Relaxed point defects in BeSiN2 (I-42d)

Each is one defect in a periodic cell, named by the atoms that it adds and removes. Nearby atoms may have rearranged, and its site needn't be the most stable one. Unless it was free, the lattice is the bulk crystal's, which may come from another functional.

C in place of one N atom (Be24CN47Si24, charge +1), loosely relaxed in r2SCAN:
96
Lattice="-6.0756 -6.0756 -4.0581 6.0756 -6.0756 -4.0581 4.0504 -4.0504 8.1161" pbc="T T T"
C 1.142 -10.944 -6.929
Be -0.103 -10.097 -6.05
N -3.049 -9.084 -5.073
N 1.024 -9.093 -5.056
Si 4.034 -8.13 -4.059
Be -2.02 -6.075 -4.058
Be 2.02 -6.08 -4.056
Be 2.027 -10.141 -4.042
Si -0.012 -8.099 -4.046
N 5.042 -7.088 -3.051
N 3.063 -13.173 -3.04
N 0.989 -11.146 -3.046
N -0.99 -9.122 -3.042
N 3.062 -9.122 -3.033
N -3.049 -7.108 -3.041
N 0.99 -7.093 -3.044
N -0.988 -5.067 -3.041
N 3.062 -5.068 -3.044
Be 2.024 -12.156 -2.03
Si 0.002 -10.134 -2.03
Si 4.054 -10.136 -2.022
Be -2.013 -8.119 -2.023
Be 2.022 -8.107 -2.025
Be 6.085 -8.121 -2.017
Si -3.993 -6.144 -1.96
Si 0.004 -6.079 -2.026
Si 4.039 -6.076 -2.022
Be -2.012 -4.067 -2.026
Be 2.023 -4.055 -2.026
N 3.062 -15.155 -0.99
N -1.012 -11.12 -1.015
N 3.037 -11.124 -1.016
N 1.014 -9.143 -1.018
N 5.07 -9.146 -1.014
N -1.007 -7.07 -1.011
N 3.039 -7.074 -1.019
N 7.088 -7.097 -0.991
N -3.014 -5.084 -0.988
N 1.016 -5.089 -1.015
N 5.038 -5.094 -0.997
N -1.007 -3.018 -1.013
Be 4.046 -12.152 -0.002
Si -2.02 -10.129 -0.003
Si 2.026 -10.131 -0.005
Si 6.077 -10.136 0.002
Be 0.011 -8.106 -0.007
Be 4.057 -8.109 -0.004
Si -2.005 -6.089 0.018
Si 2.031 -6.078 -0.005
Si 6.072 -6.084 0.006
Be 0.007 -4.057 0.003
Be 4.039 -4.056 0.011
Si 2.026 -2.036 0.013
N 2.988 -13.146 1.02
N 5.087 -11.151 1.013
N 1.025 -11.132 1.013
N -1.036 -9.118 1.014
N 3.027 -9.124 1.002
N 7.068 -9.128 1.025
N 1.046 -7.092 1.006
N 5.086 -7.099 1.016
N -1.027 -5.059 1.013
N 3.012 -5.066 1.016
N 1.036 -3.042 1.02
Si 6.068 -12.153 2.029
Si 2.008 -12.136 2.033
Be 8.075 -10.155 2.005
Be 0.005 -10.117 2.011
Be 4.051 -10.132 2.027
Si -2.01 -8.094 2.017
Si 2.049 -8.103 2.003
Si 6.074 -8.107 2.032
Be 0.013 -6.065 2.008
Be 4.055 -6.079 2.026
Si 2.03 -4.056 2.032
N 3.035 -11.165 3.047
N 7.092 -11.173 3.045
N 1.033 -9.092 3.012
N 5.064 -9.097 3.045
N -1.002 -7.083 3.002
N 3.042 -7.118 3.041
N 7.09 -7.118 3.041
N 1.019 -5.045 3.047
N 3.04 -3.068 3.047
Si 0.053 -8.046 3.966
Be 2.048 -6.068 4.03
Si 4.053 -8.11 4.056
Si 8.088 -8.09 4.072
Be 6.075 -6.075 4.052
Be 2.027 -2.046 4.073
N 0.997 -7.097 5.087
N 5.044 -7.093 5.071
N 3.063 -5.068 5.077
Si 4.049 -6.097 6.073
N 5.052 -5.074 7.118
Be 3.845 -4.225 7.93

C in place of one N atom (Be24CN47Si24, charge +3), loosely relaxed in r2SCAN:
96
Lattice="-6.0756 -6.0756 -4.0581 6.0756 -6.0756 -4.0581 4.0504 -4.0504 8.1161" pbc="T T T"
Be -0.213 -9.949 -5.844
N 0.989 -13.131 -5.06
N -3.046 -9.055 -5.065
N 0.94 -9.083 -4.963
Si -4.074 -8.067 -4.062
Si 4.035 -8.133 -4.055
Be -2.059 -10.088 -4.028
Be 2.026 -10.133 -3.965
Si -0.053 -8.053 -3.981
Be 2.002 -6.064 -4.045
N 3.029 -13.182 -3.054
N 5.048 -7.081 -3.074
N -3.114 -6.998 -3.05
N 0.975 -11.137 -3.028
N -1.027 -9.09 -3.005
N 3.071 -9.112 -3.019
N 0.985 -7.064 -3.023
N -1.017 -5.053 -3.031
N 3.06 -5.066 -3.05
C -4.421 -4.599 -2.874
Be 2.016 -12.157 -2.026
Si -0.005 -10.117 -2.019
Si 4.072 -10.129 -2.019
Be -2.01 -8.098 -1.975
Be 2.032 -8.095 -2.013
Be 6.082 -8.102 -2.033
Si 0.004 -6.063 -2.006
Si 4.048 -6.072 -2.044
Be 2.022 -4.042 -2.031
Be -1.952 -4.18 -1.87
Si -3.957 -6.104 -1.837
N 3.04 -15.179 -1.016
N -1.018 -11.118 -1.022
N 3.051 -11.132 -1.03
N 1.019 -9.137 -1.017
N 5.095 -9.147 -1.017
N -1.002 -7.063 -0.994
N 3.061 -7.06 -1.028
N 1.02 -5.066 -1.016
N 5.065 -5.085 -1.018
N -1.03 -3.018 -1.039
N -2.969 -5.1 -0.868
Be 4.041 -12.153 -0.029
Si -2.018 -10.116 -0.026
Si 2.042 -10.137 -0.031
Si 6.093 -10.142 -0.002
Be 0.025 -8.105 -0.016
Be 4.083 -8.109 -0.026
Be 8.083 -8.118 0.011
Si 2.049 -6.062 -0.026
Si 6.064 -6.069 0.028
Be 0.022 -4.049 0.002
Si -1.97 -6.105 0.08
N 3.036 -13.179 1.027
N 1.045 -11.155 0.977
N 5.115 -11.205 0.989
N -1.044 -9.121 0.997
N 3.067 -9.135 0.965
N 7.06 -9.13 1.019
N 1.066 -7.081 0.983
N 5.085 -7.094 1.016
N 3.021 -5.05 1.005
N -0.99 -5.044 1.026
N 1.033 -3.011 1.007
Be 0.001 -10.163 1.937
Si 2.096 -8.1 1.929
Si 2.013 -12.125 2.03
Be 8.058 -10.157 1.989
Be 4.046 -10.126 2.03
Si -2.078 -8.124 1.968
Si 6.072 -8.109 2.032
Be 4.082 -6.061 1.996
Be 0.038 -6.033 1.957
Si 2.033 -4.02 1.996
Si 5.958 -12.16 2.131
N 1.075 -9.123 2.89
N -1.06 -7.056 2.898
N 7.08 -11.216 3.014
N 5.053 -9.105 3.04
N 3.034 -7.125 3.031
N 7.095 -7.126 3.041
N 1.041 -5.052 3.029
N 3.025 -3.045 3.04
N 3.028 -11.146 3.051
Si 0.007 -8.085 3.629
Be 2.246 -5.898 3.81
Be 2.023 -10.1 4.043
Be 6.081 -6.088 4.035
Si 4.051 -8.115 4.058
Si 8.091 -8.107 4.061
N 3.046 -5.082 5.034
N 5.042 -7.099 5.055
N 0.502 -7.566 5.237
Si 4.043 -6.106 6.044
N 5.036 -5.074 7.068
Be 3.849 -4.23 7.895

C in place of one N atom (Be24CN47Si24, charge +2, atomic moments summing to 0.7 μB), loosely relaxed in r2SCAN:
96
Lattice="-6.0756 -6.0756 -4.0581 6.0756 -6.0756 -4.0581 4.0504 -4.0504 8.1161" pbc="T T T"
C 1.504 -10.683 -6.873
Be -0.115 -10.003 -5.928
N 1.002 -13.131 -5.069
N -3.045 -9.064 -5.072
N 0.947 -9.07 -4.963
Si -4.059 -8.077 -4.055
Si 4.034 -8.13 -4.066
Be 2.007 -6.074 -4.057
Si -0.004 -12.144 -4.048
Be -2.042 -10.1 -4.046
Be 2.026 -10.132 -3.985
Si -0.049 -8.059 -3.993
N 5.047 -7.08 -3.075
N 3.062 -5.067 -3.054
N 3.042 -13.181 -3.047
N 0.978 -11.139 -3.032
N -1.023 -9.097 -3.011
N 3.071 -9.11 -3.024
N 0.983 -7.065 -3.025
N -3.085 -7.039 -3.042
N -1.009 -5.06 -3.036
Be 2.019 -12.155 -2.031
Si -0.004 -10.118 -2.026
Si 4.071 -10.126 -2.023
Be -2.024 -8.093 -2.001
Be 2.029 -8.094 -2.022
Be 6.088 -8.099 -2.034
Si 0.001 -6.061 -2.01
Si 4.051 -6.07 -2.043
Be 2.025 -4.045 -2.032
Si -3.957 -6.084 -1.883
Be -2.025 -4.148 -1.938
N 3.043 -15.176 -1.016
N -1.017 -11.117 -1.023
N 3.047 -11.125 -1.031
N 1.018 -9.137 -1.019
N 5.092 -9.144 -1.016
N -1 -7.066 -0.997
N 3.057 -7.059 -1.028
N 1.019 -5.068 -1.016
N 5.067 -5.081 -1.024
N -1.03 -3.021 -1.04
N -2.97 -5.108 -0.878
Be 4.04 -12.151 -0.025
Si -2.016 -10.116 -0.023
Si 2.037 -10.135 -0.026
Si 6.086 -10.141 0.004
Be 0.021 -8.103 -0.019
Be 4.076 -8.105 -0.023
Be 8.09 -8.11 0.004
Si 2.045 -6.062 -0.024
Be 0.011 -4.048 -0.004
Si -1.973 -6.101 0.068
N 3.023 -13.167 1.018
N 5.098 -11.184 0.996
N 1.04 -11.148 0.985
N -1.041 -9.121 1
N 3.051 -9.127 0.974
N 7.062 -9.125 1.016
N 1.063 -7.082 0.987
N 5.089 -7.092 1.01
N 3.02 -5.052 1.007
N -0.993 -5.048 1.029
N 1.034 -3.02 1.006
Si 2.018 -12.133 2.026
Be 0.002 -10.152 1.956
Be 8.059 -10.155 1.994
Be 4.049 -10.129 2.023
Si -2.06 -8.117 1.981
Si 2.075 -8.103 1.951
Si 6.073 -8.107 2.029
Be 4.08 -6.063 1.996
Be 0.031 -6.043 1.969
Si 2.032 -4.024 2.001
Si 5.969 -12.184 2.095
N 1.05 -9.113 2.929
N -1.039 -7.06 2.919
N 7.076 -11.213 3.008
N 3.026 -11.147 3.048
N 5.054 -9.099 3.038
N 3.033 -7.123 3.034
N 7.093 -7.122 3.039
N 1.039 -5.052 3.036
N 3.029 -3.052 3.042
Si 0.002 -8.078 3.733
Be 2.235 -5.907 3.829
Be 2.022 -10.109 4.049
Be 6.08 -6.084 4.039
Si 4.049 -8.118 4.06
Si 8.093 -8.102 4.061
N 3.051 -5.082 5.04
N 5.041 -7.097 5.056
N 0.577 -7.533 5.287
Si 4.044 -6.107 6.055
N 5.044 -5.077 7.079
Be 3.865 -4.215 7.911

C in place of one N atom (Be46CN91Si46, charge -1), relaxed in r2SCAN:
184
Lattice="4.0504 -8.1008 -8.1161 10.126 6.0756 4.0581 6.0756 -10.126 4.0581" pbc="T T T"
C 5.031 -7.089 -7.101
Si 6.057 -8.091 -6.097
Be 4.048 -6.08 -6.086
Be 8.086 -6.076 -6.088
N 9.112 -13.137 -5.077
N 7.09 -11.168 -5.07
N 9.119 -9.095 -5.066
N 7.103 -7.117 -5.056
N 5.069 -5.02 -5.055
N 9.117 -5.039 -5.069
N 5.071 -9.116 -5.042
Be 10.131 -14.186 -4.064
Si 8.101 -12.154 -4.057
Be 6.073 -10.127 -4.052
Be 10.127 -10.129 -4.057
Si 8.103 -8.103 -4.056
Si 12.149 -8.099 -4.055
Be 6.078 -6.081 -4.068
Be 10.123 -6.08 -4.055
Si 8.101 -4.05 -4.059
Si 12.146 -4.056 -4.055
Si 4.052 -4.047 -4.055
N 9.068 -15.167 -3.05
N 11.165 -13.167 -3.042
N 9.09 -11.141 -3.042
N 13.139 -11.139 -3.044
N 7.118 -9.118 -3.036
N 11.166 -9.115 -3.04
N 5.039 -7.091 -3.042
N 9.094 -7.094 -3.035
N 13.139 -7.088 -3.042
N 3.06 -5.059 -3.041
N 7.117 -5.061 -3.04
N 11.155 -5.07 -3.043
N 15.214 -5.061 -3.045
N 13.118 -3.06 -3.035
N 5.04 -3.033 -3.039
N 9.091 -3.038 -3.043
Si 8.096 -14.171 -2.029
Si 12.157 -14.188 -2.033
Be 10.127 -12.158 -2.03
Be 14.176 -12.153 -2.027
Si 8.102 -10.13 -2.024
Si 12.153 -10.129 -2.027
Si 16.202 -10.124 -2.03
Be 6.076 -8.102 -2.03
Be 10.127 -8.101 -2.025
Be 14.177 -8.1 -2.029
Si 4.051 -6.075 -2.035
Si 8.103 -6.077 -2.029
Si 12.15 -6.074 -2.028
Si 16.201 -6.071 -2.029
Be 10.127 -4.05 -2.026
Be 6.076 -4.05 -2.031
Be 14.182 -4.042 -2.022
Si 4.051 -2.024 -2.024
Si 8.104 -2.025 -2.03
Si 12.158 -2.024 -2.027
N 9.111 -13.186 -1.011
N 13.166 -13.186 -1.014
N 17.211 -13.192 -1.015
N 7.086 -11.116 -1.01
N 11.14 -11.116 -1.015
N 15.191 -11.113 -1.014
N 9.117 -9.141 -1.013
N 13.167 -9.139 -1.015
N 17.211 -9.135 -1.017
N 7.089 -7.064 -1.014
N 11.142 -7.066 -1.012
N 15.188 -7.063 -1.015
N 5.063 -5.087 -1.019
N 9.114 -5.087 -1.014
N 13.161 -5.091 -1.009
N 3.038 -3.015 -1.015
N 7.09 -3.011 -1.016
N 11.137 -3.015 -1.012
N 1.017 -1.056 -1.032
N 5.068 -1.037 -1.015
N 9.114 -1.037 -1.013
N 13.137 -1.041 -0.983
Be 8.101 -12.152 0.002
Be 12.153 -12.155 -0.001
Be 16.207 -12.151 0.001
Be 20.249 -12.148 0.001
Si 6.076 -10.125 0.006
Si 10.129 -10.128 0.003
Si 14.178 -10.127 0
Si 18.234 -10.125 -0.002
Be 8.101 -8.102 0.003
Be 12.153 -8.103 0.001
Be 16.203 -8.1 -0.002
Si 6.075 -6.074 -0.002
Si 10.127 -6.075 -0.001
Si 14.177 -6.076 0.002
Be 4.05 -4.049 -0.003
Be 8.1 -4.049 -0.001
Be 12.15 -4.049 0.003
Si 2.029 -2.014 0.004
Si 6.075 -2.025 0
Si 10.127 -2.026 0
Si 14.18 -2.031 -0.005
Be 4.037 0 0.004
Be 8.1 -0.001 0.001
Be 12.148 -0.003 0.005
N 9.141 -11.141 1.014
N 13.191 -11.139 1.015
N 17.241 -11.138 1.014
N 7.064 -9.111 1.015
N 11.122 -9.113 1.009
N 15.165 -9.114 1.014
N 5.086 -7.086 1.01
N 9.144 -7.088 1.01
N 13.189 -7.09 1.016
N 17.231 -7.082 1.017
N 3.011 -5.061 1.012
N 7.065 -5.058 1.007
N 11.114 -5.064 1.016
N 15.162 -5.069 1.024
N 5.092 -3.042 1.012
N 9.137 -3.037 1.015
N 13.186 -3.039 1.019
N 3.035 -1.036 1.026
N 7.064 -1.013 1.016
N 11.108 -1.014 1.021
N 5.088 1.012 1.016
N 9.134 1.011 1.016
Be 8.104 -10.121 2.039
Be 12.151 -10.126 2.029
Be 16.207 -10.128 2.028
Si 6.079 -8.096 2.035
Si 10.129 -8.102 2.028
Si 14.176 -8.104 2.03
Be 4.05 -6.076 2.026
Be 8.099 -6.076 2.024
Be 12.152 -6.076 2.032
Be 16.199 -6.076 2.031
Si 6.077 -4.052 2.027
Si 10.126 -4.05 2.028
Si 14.175 -4.05 2.031
Be 4.05 -2.026 2.027
Be 8.099 -2.026 2.03
Be 12.153 -2.026 2.029
Si 6.07 -0.003 2.03
Si 10.124 0.001 2.031
Be 8.098 2.024 2.032
Be 12.152 2.028 2.03
N 9.129 -9.087 3.029
N 13.164 -9.09 3.046
N 17.211 -9.089 3.043
N 7.098 -7.087 3.015
N 11.144 -7.111 3.039
N 15.186 -7.116 3.046
N 9.115 -5.035 3.041
N 13.163 -5.039 3.046
N 7.09 -3.064 3.044
N 11.137 -3.061 3.044
N 15.189 -3.064 3.045
N 9.111 -0.987 3.046
N 13.164 -0.985 3.042
N 7.085 0.985 3.044
N 11.135 0.989 3.045
N 9.109 3.058 3.042
Si 8.084 -8.113 4.07
Si 12.146 -8.101 4.059
Si 16.2 -8.105 4.058
Be 10.127 -6.076 4.06
Be 14.174 -6.077 4.06
Si 8.101 -4.056 4.059
Si 12.15 -4.049 4.058
Be 10.126 -2.025 4.059
Be 14.178 -2.023 4.058
Si 12.151 0.002 4.056
Be 10.126 2.031 4.061
N 9.112 -7.066 5.062
N 13.137 -7.091 5.074
N 17.187 -7.094 5.068
N 11.165 -5.058 5.074
N 15.211 -5.068 5.069
N 13.135 -3.034 5.068
N 11.162 -1.01 5.071
Si 12.148 -6.076 6.087
Si 16.201 -6.08 6.086
Be 14.174 -4.048 6.083
N 15.162 -3.01 7.071

C in place of one N atom (Be46CN91Si46, atomic moments summing to 0.6 μB), relaxed in r2SCAN:
184
Lattice="4.0504 -8.1008 -8.1161 10.126 6.0756 4.0581 6.0756 -10.126 4.0581" pbc="T T T"
C 5.109 -7.078 -7.092
Si 6.115 -8.131 -6.051
Be 3.949 -6.066 -6.072
Be 8.103 -6.078 -6.085
N 9.113 -13.141 -5.072
N 7.091 -11.165 -5.068
N 9.121 -9.095 -5.066
N 5.061 -5.053 -5.083
N 9.115 -5.039 -5.07
N 5.076 -9.113 -5.043
N 7.116 -7.118 -5.045
Be 10.131 -14.178 -4.064
Si 8.103 -12.152 -4.056
Be 10.132 -10.131 -4.055
Si 12.15 -8.101 -4.056
Be 6.083 -6.086 -4.058
Be 10.124 -6.079 -4.055
Si 4.047 -4.055 -4.062
Si 8.101 -4.052 -4.057
Si 12.138 -4.058 -4.057
Be 6.079 -10.137 -4.041
Si 8.119 -8.108 -4.04
N 9.065 -15.177 -3.044
N 11.165 -13.168 -3.045
N 9.093 -11.143 -3.04
N 13.141 -11.142 -3.045
N 7.121 -9.12 -3.034
N 11.165 -9.115 -3.04
N 5.04 -7.089 -3.044
N 9.101 -7.091 -3.03
N 13.139 -7.086 -3.044
N 3.06 -5.064 -3.044
N 7.115 -5.065 -3.041
N 11.158 -5.068 -3.041
N 15.213 -5.059 -3.041
N 5.039 -3.044 -3.048
N 9.09 -3.038 -3.044
N 13.119 -3.043 -3.04
Si 8.087 -14.166 -2.026
Si 12.154 -14.184 -2.036
Be 10.13 -12.156 -2.029
Be 14.176 -12.154 -2.029
Si 8.106 -10.132 -2.022
Si 12.155 -10.129 -2.029
Si 16.198 -10.123 -2.032
Be 6.079 -8.102 -2.028
Be 10.134 -8.103 -2.02
Be 14.177 -8.098 -2.031
Si 4.051 -6.076 -2.031
Si 8.104 -6.077 -2.026
Si 12.154 -6.074 -2.027
Si 16.202 -6.072 -2.027
Be 6.077 -4.052 -2.031
Be 10.123 -4.052 -2.028
Be 14.182 -4.047 -2.021
Si 4.051 -2.028 -2.031
Si 8.101 -2.025 -2.031
Si 12.138 -2.026 -2.023
N 9.112 -13.189 -1.014
N 13.162 -13.194 -1.014
N 17.211 -13.188 -1.016
N 7.088 -11.115 -1.009
N 11.143 -11.119 -1.015
N 15.189 -11.114 -1.016
N 9.118 -9.141 -1.011
N 13.169 -9.138 -1.018
N 17.206 -9.131 -1.017
N 7.09 -7.064 -1.013
N 11.146 -7.062 -1.012
N 15.187 -7.06 -1.015
N 5.062 -5.086 -1.018
N 9.115 -5.086 -1.014
N 13.165 -5.084 -1.014
N 3.034 -3.01 -1.016
N 7.09 -3.013 -1.017
N 11.131 -3.015 -1.012
N 1.008 -1.02 -1
N 5.067 -1.041 -1.019
N 9.112 -1.036 -1.014
N 13.141 -1.043 -0.997
Be 12.153 -12.155 -0.002
Be 16.199 -12.15 -0.001
Be 20.146 -12.166 -0.024
Be 8.101 -12.15 0.004
Si 6.076 -10.124 0.003
Si 10.132 -10.129 -0.001
Si 14.178 -10.126 0
Si 18.213 -10.119 -0.002
Be 8.105 -8.1 0.001
Be 12.16 -8.101 -0.005
Be 16.197 -8.095 -0.001
Si 6.075 -6.072 -0.003
Si 10.132 -6.071 -0.003
Si 14.177 -6.072 0.002
Be 4.049 -4.049 -0.002
Be 8.102 -4.048 -0.004
Be 12.152 -4.048 0.002
Si 2.028 -2.02 0.008
Si 6.077 -2.028 -0.002
Si 10.122 -2.024 0.003
Si 14.182 -2.03 0
Be 4.053 -0.001 -0.005
Be 8.099 0 0.001
Be 12.139 0 0.011
N 9.141 -11.139 1.014
N 13.19 -11.14 1.012
N 17.234 -11.136 1.016
N 7.064 -9.111 1.016
N 11.129 -9.115 1.003
N 15.164 -9.111 1.015
N 5.086 -7.084 1.012
N 9.147 -7.084 1.007
N 13.19 -7.087 1.014
N 17.23 -7.081 1.017
N 3.011 -5.06 1.013
N 7.066 -5.057 1.005
N 11.118 -5.059 1.013
N 15.164 -5.067 1.024
N 5.092 -3.043 1.014
N 9.135 -3.037 1.015
N 13.188 -3.036 1.018
N 3.039 -1.036 1.02
N 7.063 -1.014 1.015
N 11.107 -1.012 1.02
N 5.087 1.011 1.014
N 9.134 1.014 1.019
Be 8.108 -10.116 2.028
Be 12.155 -10.128 2.026
Be 16.197 -10.123 2.032
Si 6.08 -8.09 2.028
Si 10.146 -8.097 2.011
Si 14.176 -8.099 2.031
Be 4.048 -6.073 2.026
Be 8.106 -6.065 2.012
Be 12.155 -6.072 2.027
Be 16.198 -6.074 2.036
Si 6.078 -4.054 2.028
Si 10.127 -4.048 2.026
Si 14.176 -4.049 2.031
Be 4.063 -2.037 2.034
Be 8.099 -2.026 2.031
Be 12.15 -2.023 2.029
Si 6.075 -0.002 2.03
Si 10.121 0.001 2.033
Be 8.097 2.025 2.031
Be 12.149 2.027 2.031
N 9.14 -9.086 3.016
N 13.163 -9.09 3.044
N 17.21 -9.085 3.05
N 7.101 -7.087 3.014
N 11.146 -7.109 3.038
N 15.187 -7.112 3.049
N 9.117 -5.037 3.038
N 13.163 -5.036 3.046
N 7.09 -3.066 3.044
N 11.138 -3.059 3.042
N 15.19 -3.061 3.045
N 9.11 -0.988 3.046
N 13.163 -0.986 3.042
N 7.086 0.987 3.046
N 11.136 0.99 3.044
N 9.11 3.065 3.047
Si 8.14 -8.072 4.019
Si 12.151 -8.101 4.058
Si 16.197 -8.098 4.065
Be 10.138 -6.065 4.051
Be 14.174 -6.074 4.06
Si 8.103 -4.054 4.056
Si 12.15 -4.047 4.056
Be 10.125 -2.025 4.057
Be 14.177 -2.022 4.057
Si 12.15 0.003 4.056
Be 10.126 2.028 4.06
N 9.114 -7.069 5.066
N 13.137 -7.088 5.074
N 17.187 -7.082 5.08
N 11.166 -5.059 5.072
N 15.21 -5.059 5.076
N 13.136 -3.032 5.068
N 11.161 -1.01 5.07
Si 12.148 -6.076 6.086
Si 16.196 -6.07 6.093
Be 14.165 -4.047 6.078
N 15.169 -3.003 7.089
